Relaxed crystal structures

Sr2NiIrO6 (C2/m), relaxed in r2SCAN+U:
{"group": "I2/m", "cell": {"a": 5.621, "b": 5.54, "c": 7.818, "beta": 90.12}, "sites": [["Ni", "2a", 0, 0, 0], ["Ir", "2c", 0, 0, 0.5], ["Sr", "4i", 0.5027, 0, 0.2504], ["O", "4i", 0.0578, 0, 0.2572], ["O", "8j", 0.2586, 0.2562, -0.0303]]}

ZnNiO2 (Fd-3m), relaxed in r2SCAN+U:
{"group": "Fd-3m", "origin": 2, "cell": {"a": 8.455}, "sites": [["Zn", "16c", 0, 0, 0], ["Ni", "16d", 0.5, 0.5, 0.5], ["O", "32e", 0.2513, 0.2513, 0.2513]]}

CdNiO2 (R-3m), relaxed in r2SCAN:
{"group": "R-3m", "cell": {"a": 3.128, "c": 15.486}, "sites": [["Ni", "3a", 0, 0, 0], ["Cd", "3b", 0, 0, 0.5], ["O", "6c", 0, 0, 0.2613]]}

Cd4NiO5 (R-3m), relaxed in r2SCAN+U:
{"group": "R-3m", "cell": {"a": 3.247, "c": 40.071}, "sites": [["Ni", "3a", 0, 0, 0], ["Cd", "6c", 0, 0, 0.3958], ["Cd", "6c", 0, 0, 0.2014], ["O", "6c", 0, 0, 0.3061], ["O", "6c", 0, 0, 0.0971], ["O", "3b", 0, 0, 0.5]]}

Ni3In2O6 (C2/m), relaxed in r2SCAN:
{"group": "C2/m", "cell": {"a": 5.321, "b": 9.145, "c": 5.324, "beta": 109.31}, "sites": [["In", "4g", 0, 0.3318, 0], ["Ni", "2d", 0, 0.5, 0.5], ["Ni", "4h", 0, 0.1589, 0.5], ["O", "4i", 0.734, 0, 0.2722], ["O", "8j", 0.2709, 0.1793, 0.2706]]}
